Relaxed structures from a DFT study of interstitial W at the Frank partial of interstitial type in Si (Fd-3m)

They can include metastable forms and reference structures, such as a clean host or a free molecule. Learned potentials proposed many of the starting structures, and made any amorphous part.

The defect in the dipole's cell (Si624W), relaxed in r2SCAN:
625
Lattice="20.0514 -20.3168 -0.0005 20.2121 20.3168 -0.0013 0 0 15.3992" pbc="T T T"
Si 25.354 -12.402 0.015
Si 25.366 -10.061 0.044
Si 18.645 -9.762 0.021
Si 14.116 -9.157 0.012
Si 20.892 -9.017 0.033
Si 14.133 -6.766 0.045
Si 25.568 6.785 0.033
Si 18.801 9.016 0.029
Si 25.583 9.18 0
Si 21.048 9.768 0.011
Si 14.326 10.042 0.041
Si 14.339 12.383 0.005
Si 27.651 -9.538 0.078
Si 27.648 -7.163 0.08
Si 20.913 -6.667 0.063
Si 29.926 -6.63 0.054
Si 23.189 -5.984 0.073
Si 16.368 -5.897 0.063
Si 29.965 -4.268 0.064
Si 23.225 -3.609 0.098
Si 16.381 -3.517 0.108
Si 25.506 -2.912 0.107
Si 11.798 -2.809 0.12
Si 18.66 -2.74 0.108
Si 21.041 2.747 0.104
Si 27.871 2.854 0.072
Si 23.321 3.53 0.091
Si 16.454 3.6 0.122
Si 23.334 5.91 0.051
Si 16.498 5.975 0.084
Si 9.777 6.558 0.119
Si 18.777 6.665 0.063
Si 12.042 7.138 0.102
Si 12.039 9.519 0.078
Si 25.417 -0.486 0.179
Si 18.711 -0.368 0.168
Si 27.615 0.336 0.195
Si 20.987 0.375 0.154
Si 14.167 2.892 0.154
Si 9.758 4.162 0.17
Si 14.175 0.472 0.268
Si 11.913 -0.294 0.423
Si 8.295 -1.337 1.481
Si 6.006 -1.134 1.612
Si 29.015 -0.908 1.639
Si 31.288 1.431 1.625
Si 5.951 1.126 1.67
Si 33.582 1.138 1.747
Si 19.733 -19.149 1.783
Si 6.385 -4.763 1.848
Si 8.502 -3.631 1.846
Si 35.705 -1.928 1.834
Si 3.841 1.955 1.76
Si 37.796 1.977 1.778
Si 22.131 16.007 1.844
Si 22.072 18.348 1.753
Si 19.922 19.157 1.783
Si 24.117 -16.062 1.881
Si 17.556 -15.997 1.866
Si 19.751 -15.207 1.875
Si 26.441 -13.254 1.94
Si 13.089 -13.171 1.889
Si 19.749 -12.877 1.909
Si 15.272 -12.214 1.905
Si 21.982 -12.154 1.923
Si 15.277 -9.86 1.935
Si 10.809 -9.563 1.903
Si 17.504 -9.012 1.949
Si 10.855 -7.186 1.894
Si 33.402 -4.773 1.851
Si 35.666 -4.245 1.862
Si 28.843 -3.26 1.906
Si 33.546 -1.127 1.863
Si 31.209 3.74 1.863
Si 6.361 4.738 1.901
Si 33.328 4.828 1.864
Si 28.844 7.226 1.903
Si 22.197 9.029 1.938
Si 28.887 9.603 1.899
Si 24.425 9.889 1.921
Si 17.707 12.15 1.916
Si 24.431 12.247 1.889
Si 19.94 12.881 1.898
Si 13.257 13.229 1.932
Si 26.612 13.229 1.872
Si 19.939 15.213 1.862
Si 28.739 -10.444 2.01
Si 22 -9.822 1.956
Si 24.273 -9.203 1.971
Si 30.999 -7.498 2
Si 24.284 -6.846 1.995
Si 17.519 -6.652 1.984
Si 26.557 -6.243 2.003
Si 12.977 -6.026 1.974
Si 19.781 -5.882 1.994
Si 26.581 -3.853 2.019
Si 12.966 -3.59 2.034
Si 19.812 -3.519 2.028
Si 22.1 -2.794 2.034
Si 15.228 -2.735 2.041
Si 24.481 2.748 2.022
Si 17.599 2.796 2.049
Si 19.888 3.526 2.027
Si 26.746 3.603 2.019
Si 19.92 5.89 1.991
Si 26.73 6.045 1.963
Si 13.109 6.203 2.03
Si 22.182 6.667 1.972
Si 15.39 6.821 2.006
Si 8.694 7.494 2.029
Si 15.412 9.183 1.972
Si 17.687 9.814 1.951
Si 10.955 10.438 2.008
Si 22.124 -0.417 2.088
Si 17.573 0.42 2.103
Si 24.387 0.354 2.119
Si 10.791 3.155 2.13
Si 13.071 3.796 2.07
Si 15.305 -0.34 2.165
Si 10.873 0.719 2.425
Si 8.822 -0.067 3.343
Si 5.024 -1.924 3.558
Si 7.148 1.596 3.59
Si 34.641 1.957 3.641
Si 20.75 -18.343 3.709
Si 2.867 -1.159 3.667
Si 36.812 -1.143 3.707
Si 30.789 0.473 3.672
Si 2.836 1.154 3.683
Si 36.794 1.173 3.694
Si 18.903 18.354 3.708
Si 20.829 -16.001 3.795
Si 23.047 -15.264 3.809
Si 16.468 -15.221 3.796
Si 23.078 -12.95 3.845
Si 16.433 -12.898 3.828
Si 18.646 -12.096 3.838
Si 11.96 -10.212 3.83
Si 9.706 -6.534 3.81
Si 5.18 -4.213 3.764
Si 9.726 -4.144 3.794
Si 32.374 -3.96 3.792
Si 32.275 -1.619 3.792
Si 7.443 3.881 3.823
Si 30.002 4.21 3.824
Si 34.507 4.251 3.79
Si 30.002 6.59 3.822
Si 32.134 7.747 3.819
Si 25.583 9.183 3.848
Si 27.74 10.259 3.823
Si 21.052 12.109 3.826
Si 27.784 12.622 3.801
Si 23.263 12.92 3.81
Si 16.618 12.954 3.838
Si 23.226 15.242 3.774
Si 16.655 15.268 3.803
Si 18.866 16.01 3.785
Si 25.359 -12.393 3.866
Si 25.373 -10.049 3.895
Si 18.65 -9.755 3.872
Si 27.66 -9.518 3.931
Si 14.121 -9.151 3.863
Si 20.898 -9.01 3.884
Si 27.635 -7.132 3.937
Si 14.135 -6.762 3.896
Si 20.922 -6.659 3.915
Si 29.896 -6.536 3.927
Si 23.201 -5.975 3.924
Si 16.371 -5.894 3.913
Si 30.061 -4.131 3.891
Si 23.253 -3.597 3.949
W 29.565 -1.538 3.891
Si 27.97 2.797 3.926
Si 23.325 3.53 3.939
Si 23.335 5.911 3.899
Si 16.498 5.975 3.934
Si 18.777 6.666 3.913
Si 25.569 6.79 3.88
Si 18.801 9.017 3.879
Si 12.04 9.518 3.928
Si 21.049 9.768 3.861
Si 14.325 10.047 3.896
Si 14.342 12.389 3.864
Si 16.383 -3.515 3.958
Si 25.546 -2.896 3.957
Si 11.798 -2.809 3.969
Si 18.662 -2.738 3.959
Si 25.596 -0.475 4.019
Si 18.715 -0.367 4.019
Si 20.992 0.374 4.007
Si 21.045 2.747 3.953
Si 14.166 2.892 4.004
Si 16.454 3.6 3.972
Si 9.756 4.163 4.02
Si 9.777 6.559 3.969
Si 12.042 7.137 3.951
Si 27.915 0.228 4.089
Si 14.174 0.472 4.118
Si 11.911 -0.294 4.274
Si 8.29 -1.336 5.331
Si 6.002 -1.134 5.461
Si 5.943 1.127 5.519
Si 19.739 -19.147 5.631
Si 35.804 -1.939 5.628
Si 33.678 -1.118 5.588
Si 33.777 1.149 5.587
Si 31.536 1.532 5.608
Si 3.832 1.955 5.61
Si 37.806 1.982 5.628
Si 22.07 18.35 5.601
Si 19.92 19.158 5.628
Si 24.115 -16.063 5.731
Si 17.56 -15.992 5.717
Si 19.755 -15.203 5.725
Si 13.104 -13.153 5.746
Si 10.856 -7.185 5.745
Si 6.384 -4.763 5.698
Si 35.653 -4.246 5.731
Si 8.501 -3.631 5.696
Si 33.35 4.853 5.734
Si 28.888 9.607 5.749
Si 24.431 12.247 5.738
Si 19.94 12.882 5.748
Si 26.612 13.229 5.722
Si 19.94 15.213 5.713
Si 22.131 16.008 5.694
Si 26.442 -13.253 5.79
Si 19.754 -12.872 5.76
Si 15.284 -12.202 5.759
Si 21.988 -12.146 5.773
Si 15.283 -9.851 5.787
Si 22.008 -9.812 5.806
Si 10.81 -9.561 5.754
Si 24.282 -9.187 5.822
Si 17.51 -9.006 5.801
Si 30.998 -7.483 5.843
Si 24.3 -6.825 5.848
Si 17.524 -6.647 5.834
Si 12.978 -6.025 5.824
Si 19.786 -5.877 5.844
Si 33.373 -4.755 5.771
Si 26.763 3.596 5.834
Si 31.23 3.801 5.764
Si 6.36 4.739 5.751
Si 19.921 5.89 5.839
Si 26.736 6.042 5.797
Si 22.183 6.667 5.821
Si 28.844 7.231 5.75
Si 22.198 9.029 5.788
Si 15.412 9.183 5.823
Si 17.686 9.815 5.801
Si 24.425 9.889 5.77
Si 10.954 10.448 5.847
Si 17.707 12.151 5.767
Si 13.257 13.241 5.79
Si 28.74 -10.44 5.86
Si 26.575 -6.206 5.87
Si 26.585 -3.804 5.897
Si 12.967 -3.59 5.884
Si 19.82 -3.514 5.876
Si 28.825 -3.112 5.912
Si 22.11 -2.79 5.879
Si 15.228 -2.735 5.89
Si 22.164 -0.415 5.917
Si 24.446 0.349 5.933
Si 24.498 2.745 5.856
Si 17.6 2.796 5.898
Si 19.89 3.526 5.874
Si 13.07 3.796 5.919
Si 13.108 6.203 5.88
Si 15.389 6.821 5.856
Si 8.694 7.496 5.879
Si 15.306 -0.341 6.014
Si 17.574 0.42 5.952
Si 10.79 3.154 5.979
Si 29.092 -0.776 6.287
Si 10.869 0.718 6.274
Si 8.817 -0.067 7.193
Si 5.021 -1.923 7.409
Si 30.957 0.147 7.387
Si 7.142 1.596 7.439
Si 2.864 -1.158 7.518
Si 2.83 1.155 7.537
Si 34.716 1.956 7.525
Si 20.742 -18.344 7.567
Si 20.827 -16.002 7.646
Si 5.18 -4.212 7.613
Si 9.725 -4.144 7.643
Si 32.576 -1.564 7.559
Si 36.819 -1.143 7.556
Si 36.852 1.171 7.57
Si 23.226 15.243 7.623
Si 18.869 16.01 7.638
Si 18.908 18.354 7.559
Si 23.045 -15.265 7.659
Si 16.48 -15.217 7.652
Si 23.077 -12.951 7.695
Si 16.44 -12.895 7.681
Si 25.357 -12.394 7.715
Si 18.651 -12.093 7.69
Si 11.956 -10.215 7.683
Si 25.372 -10.051 7.744
Si 18.653 -9.753 7.722
Si 14.119 -9.154 7.715
Si 20.901 -9.007 7.735
Si 14.135 -6.764 7.746
Si 9.706 -6.534 7.66
Si 32.252 -3.86 7.656
Si 7.442 3.88 7.672
Si 29.966 4.222 7.688
Si 34.527 4.248 7.65
Si 23.338 5.907 7.745
Si 29.981 6.6 7.683
Si 25.573 6.781 7.721
Si 32.127 7.742 7.672
Si 18.801 9.017 7.728
Si 25.585 9.178 7.695
Si 21.048 9.769 7.709
Si 14.325 10.045 7.747
Si 27.741 10.258 7.674
Si 21.052 12.11 7.676
Si 14.338 12.387 7.717
Si 27.783 12.621 7.652
Si 23.263 12.922 7.659
Si 16.615 12.955 7.689
Si 16.657 15.269 7.66
Si 27.657 -9.521 7.781
Si 27.657 -7.139 7.785
Si 20.924 -6.656 7.766
Si 29.924 -6.562 7.784
Si 23.201 -5.968 7.776
Si 16.37 -5.894 7.763
Si 29.939 -4.17 7.758
Si 23.238 -3.591 7.81
Si 16.385 -3.515 7.807
Si 25.519 -2.888 7.824
Si 11.797 -2.809 7.819
Si 18.665 -2.738 7.806
Si 21.01 0.373 7.839
Si 21.05 2.746 7.796
Si 27.915 2.847 7.782
Si 23.332 3.525 7.779
Si 16.453 3.6 7.82
Si 16.498 5.975 7.783
Si 9.776 6.559 7.818
Si 18.777 6.666 7.761
Si 12.04 7.141 7.798
Si 12.037 9.524 7.773
Si 25.558 -0.464 7.888
Si 18.726 -0.366 7.86
Si 14.166 2.89 7.851
Si 9.756 4.162 7.87
Si 27.836 0.322 7.967
Si 14.172 0.471 7.965
Si 11.91 -0.295 8.121
Si 8.284 -1.336 9.181
Si 5.995 -1.135 9.314
Si 31.452 1.403 9.328
Si 5.941 1.126 9.371
Si 33.725 1.159 9.422
Si 19.746 -19.148 9.503
Si 6.384 -4.761 9.547
Si 8.502 -3.63 9.545
Si 35.86 -1.948 9.503
Si 33.763 -1.104 9.484
Si 3.829 1.953 9.464
Si 37.816 1.982 9.514
Si 22.133 16.008 9.546
Si 22.07 18.349 9.455
Si 19.921 19.157 9.485
Si 24.114 -16.064 9.581
Si 17.564 -15.992 9.573
Si 19.758 -15.203 9.579
Si 26.44 -13.255 9.639
Si 13.09 -13.188 9.593
Si 19.757 -12.871 9.612
Si 15.271 -12.22 9.608
Si 21.99 -12.144 9.624
Si 15.276 -9.865 9.636
Si 10.808 -9.562 9.606
Si 10.854 -7.185 9.596
Si 33.328 -4.734 9.583
Si 35.625 -4.249 9.576
Si 31.204 3.697 9.581
Si 6.359 4.737 9.601
Si 33.323 4.806 9.579
Si 28.835 7.236 9.613
Si 22.198 9.029 9.635
Si 28.884 9.611 9.606
Si 24.424 9.889 9.616
Si 17.707 12.15 9.616
Si 24.43 12.247 9.586
Si 19.94 12.881 9.598
Si 26.61 13.231 9.571
Si 13.251 13.255 9.634
Si 19.942 15.213 9.566
Si 28.74 -10.446 9.708
Si 22.012 -9.809 9.656
Si 24.287 -9.183 9.671
Si 17.504 -9.013 9.65
Si 31.001 -7.504 9.696
Si 24.309 -6.819 9.696
Si 17.519 -6.653 9.684
Si 26.59 -6.202 9.711
Si 12.976 -6.025 9.674
Si 19.781 -5.88 9.694
Si 26.63 -3.793 9.729
Si 12.966 -3.59 9.733
Si 19.809 -3.517 9.73
Si 28.912 -3.156 9.732
Si 22.095 -2.788 9.735
Si 15.227 -2.735 9.739
Si 24.478 2.747 9.714
Si 17.6 2.795 9.744
Si 19.89 3.526 9.718
Si 26.735 3.614 9.699
Si 19.92 5.89 9.686
Si 26.722 6.053 9.657
Si 13.11 6.2 9.725
Si 22.182 6.666 9.666
Si 15.391 6.819 9.705
Si 8.693 7.492 9.728
Si 15.413 9.181 9.672
Si 17.687 9.814 9.651
Si 10.956 10.435 9.703
Si 22.141 -0.412 9.772
Si 24.414 0.349 9.793
Si 17.573 0.419 9.791
Si 10.791 3.153 9.828
Si 13.071 3.794 9.766
Si 15.305 -0.34 9.859
Si 28.85 -0.708 10.001
Si 10.872 0.717 10.123
Si 8.821 -0.067 11.04
Si 30.836 0.073 11.127
Si 5.013 -1.924 11.264
Si 7.147 1.595 11.287
Si 20.75 -18.346 11.432
Si 32.522 -1.583 11.375
Si 2.853 -1.16 11.378
Si 36.84 -1.143 11.432
Si 2.835 1.152 11.396
Si 36.791 1.17 11.428
Si 34.633 1.941 11.387
Si 18.924 18.353 11.426
Si 20.83 -16.003 11.499
Si 23.046 -15.266 11.51
Si 16.467 -15.226 11.502
Si 23.078 -12.952 11.545
Si 16.431 -12.904 11.531
Si 18.644 -12.098 11.539
Si 11.955 -10.225 11.531
Si 9.705 -6.531 11.509
Si 5.183 -4.212 11.464
Si 9.725 -4.142 11.493
Si 32.249 -3.881 11.509
Si 7.442 3.879 11.521
Si 29.968 4.174 11.519
Si 34.509 4.237 11.502
Si 29.99 6.567 11.523
Si 32.124 7.728 11.518
Si 25.578 9.187 11.546
Si 27.734 10.266 11.525
Si 21.051 12.109 11.526
Si 27.781 12.628 11.502
Si 23.263 12.919 11.51
Si 16.616 12.954 11.539
Si 23.231 15.242 11.473
Si 16.645 15.268 11.501
Si 18.861 16.01 11.485
Si 25.357 -12.396 11.565
Si 25.372 -10.054 11.593
Si 18.648 -9.758 11.571
Si 27.657 -9.528 11.629
Si 14.116 -9.16 11.563
Si 20.897 -9.011 11.583
Si 27.653 -7.147 11.631
Si 14.132 -6.768 11.595
Si 20.921 -6.661 11.614
Si 29.917 -6.57 11.628
Si 23.2 -5.975 11.624
Si 16.366 -5.898 11.612
Si 29.932 -4.171 11.639
Si 21.036 2.748 11.647
Si 27.896 2.826 11.631
Si 23.314 3.53 11.631
Si 23.329 5.912 11.596
Si 16.499 5.973 11.632
Si 18.778 6.664 11.611
Si 25.559 6.796 11.574
Si 12.044 7.128 11.647
Si 18.802 9.016 11.578
Si 12.042 9.505 11.619
Si 21.05 9.767 11.559
Si 14.324 10.048 11.592
Si 14.339 12.392 11.557
Si 23.242 -3.599 11.652
Si 16.377 -3.518 11.657
Si 25.531 -2.893 11.662
Si 11.799 -2.808 11.668
Si 18.653 -2.74 11.656
Si 18.705 -0.368 11.708
Si 20.977 0.376 11.684
Si 14.167 2.892 11.702
Si 16.456 3.598 11.669
Si 9.756 4.16 11.719
Si 9.777 6.555 11.667
Si 25.512 -0.471 11.752
Si 27.773 0.296 11.843
Si 14.177 0.472 11.815
Si 11.914 -0.294 11.971
Si 8.292 -1.336 13.029
Si 6.003 -1.135 13.16
Si 5.952 1.126 13.221
Si 31.286 1.294 13.192
Si 35.813 -1.943 13.348
Si 33.699 -1.117 13.32
Si 33.594 1.142 13.274
Si 3.842 1.953 13.313
Si 22.06 18.349 13.319
Si 19.724 -19.15 13.353
Si 24.116 -16.064 13.431
Si 17.56 -15.998 13.42
Si 19.754 -15.206 13.426
Si 13.075 -13.208 13.443
Si 10.853 -7.185 13.443
Si 6.385 -4.761 13.399
Si 33.335 -4.747 13.433
Si 35.626 -4.25 13.422
Si 8.502 -3.63 13.396
Si 37.786 1.974 13.36
Si 31.176 3.628 13.426
Si 33.295 4.779 13.426
Si 28.835 7.23 13.445
Si 28.884 9.607 13.446
Si 24.431 12.247 13.439
Si 19.939 12.881 13.449
Si 26.611 13.231 13.423
Si 19.944 15.214 13.408
Si 22.134 16.007 13.392
Si 19.906 19.155 13.36
Si 26.44 -13.257 13.488
Si 19.752 -12.875 13.46
Si 15.259 -12.232 13.456
Si 21.986 -12.148 13.473
Si 15.27 -9.873 13.485
Si 22.007 -9.814 13.505
Si 10.807 -9.563 13.451
Si 24.283 -9.19 13.52
Si 17.498 -9.02 13.499
Si 31.007 -7.534 13.526
Si 24.302 -6.827 13.545
Si 17.514 -6.658 13.532
Si 12.976 -6.026 13.523
Si 19.775 -5.886 13.541
Si 26.718 3.622 13.537
Si 6.36 4.735 13.45
Si 19.919 5.89 13.54
Si 26.716 6.059 13.499
Si 22.182 6.666 13.521
Si 22.197 9.029 13.488
Si 15.414 9.181 13.518
Si 17.687 9.814 13.5
Si 24.424 9.889 13.472
Si 10.959 10.415 13.541
Si 17.706 12.15 13.467
Si 13.253 13.244 13.48
Si 28.739 -10.452 13.557
Si 26.585 -6.217 13.559
Si 26.619 -3.809 13.577
Si 12.965 -3.59 13.584
Si 19.804 -3.523 13.574
Si 28.906 -3.186 13.607
Si 22.089 -2.795 13.576
Si 15.226 -2.735 13.59
Si 22.094 -0.417 13.614
Si 24.344 0.347 13.632
Si 17.574 0.42 13.649
Si 24.461 2.746 13.562
Si 17.599 2.795 13.598
Si 19.888 3.526 13.575
Si 13.072 3.796 13.619
Si 13.11 6.202 13.58
Si 15.391 6.818 13.553
Si 8.693 7.488 13.577
Si 15.306 -0.34 13.712
Si 10.791 3.154 13.679
Si 28.764 -0.725 13.843
Si 10.875 0.717 13.973
Si 8.824 -0.069 14.891
Si 5.029 -1.924 15.11
Si 30.729 -0.043 15.113
Si 7.153 1.596 15.139
Si 32.5 -1.602 15.245
Si 2.873 -1.159 15.222
Si 2.84 1.153 15.237
Si 34.575 1.924 15.224
Si 20.755 -18.345 15.266
Si 20.829 -16.004 15.347
Si 16.463 -15.231 15.345
Si 5.181 -4.213 15.314
Si 9.726 -4.144 15.343
Si 36.756 -1.148 15.304
Si 36.746 1.166 15.267
Si 34.506 4.227 15.338
Si 23.227 15.242 15.323
Si 16.666 15.27 15.339
Si 18.872 16.011 15.329
Si 18.863 18.357 15.288
Si 23.045 -15.267 15.359
Si 23.074 -12.955 15.395
Si 16.426 -12.908 15.376
Si 18.64 -12.103 15.387
Si 11.954 -10.219 15.377
Si 9.706 -6.533 15.359
Si 32.265 -3.904 15.363
Si 7.444 3.881 15.372
Si 29.958 4.193 15.353
Si 29.983 6.581 15.363
Si 32.121 7.736 15.364
Si 27.74 10.258 15.373
Si 21.052 12.109 15.376
Si 27.783 12.621 15.351
Si 23.263 12.92 15.36
Si 16.615 12.955 15.39
